Relaxed structures: Fm-3m CaS(100) on C2/m Gd3BiO3(100)

3 cells of CaS(100) on 1 of Gd3BiO3(100), with [011] along [010]; the film is strained by −2.1% and −2.2% in the plane and +0.9% along its normal. The learned potential PET-MAD placed the film on the substrate, for up to three pairs of terminations. DFT then relaxed up to 6 Å on each side of the interface, with the rest of the substrate held and the rest of the film rigid, and the same atoms of each slab alone.

The strained slab of Fm-3m CaS(100) alone (21 Ca and 21 S atoms), relaxed in r2SCAN+rVV10:
42
Lattice="3.9347 0 0 0 11.7942 0 0 0 30.24" pbc="T T F"
S 3.115 2.952 6.506
S 3.115 6.883 6.506
S 3.115 10.814 6.506
Ca 1.148 0.986 6.601
Ca 1.147 4.917 6.601
Ca 1.147 8.849 6.601
S 1.147 0.987 9.401
Ca 3.114 2.952 9.379
S 1.147 4.918 9.401
Ca 3.114 6.884 9.379
S 1.147 8.85 9.401
Ca 3.114 10.815 9.379
Ca 1.147 0.988 12.249
S 3.114 2.954 12.249
Ca 1.147 4.919 12.249
S 3.114 6.885 12.249
Ca 1.147 8.851 12.249
S 3.114 10.816 12.249
S 1.147 0.988 15.118
Ca 3.114 2.954 15.118
S 1.147 4.919 15.118
Ca 3.114 6.885 15.118
S 1.147 8.851 15.118
Ca 3.114 10.816 15.118
Ca 1.147 0.988 17.987
S 3.114 2.954 17.987
Ca 1.147 4.919 17.987
S 3.114 6.885 17.987
Ca 1.147 8.851 17.987
S 3.114 10.816 17.987
S 1.15 0.989 20.829
S 1.15 4.92 20.829
S 1.15 8.851 20.829
Ca 3.119 2.955 20.861
Ca 3.119 6.886 20.861
Ca 3.119 10.818 20.861
Ca 1.15 0.986 23.647
Ca 1.15 4.918 23.647
Ca 1.15 8.849 23.647
S 3.117 2.953 23.731
S 3.117 6.884 23.731
S 3.117 10.815 23.731
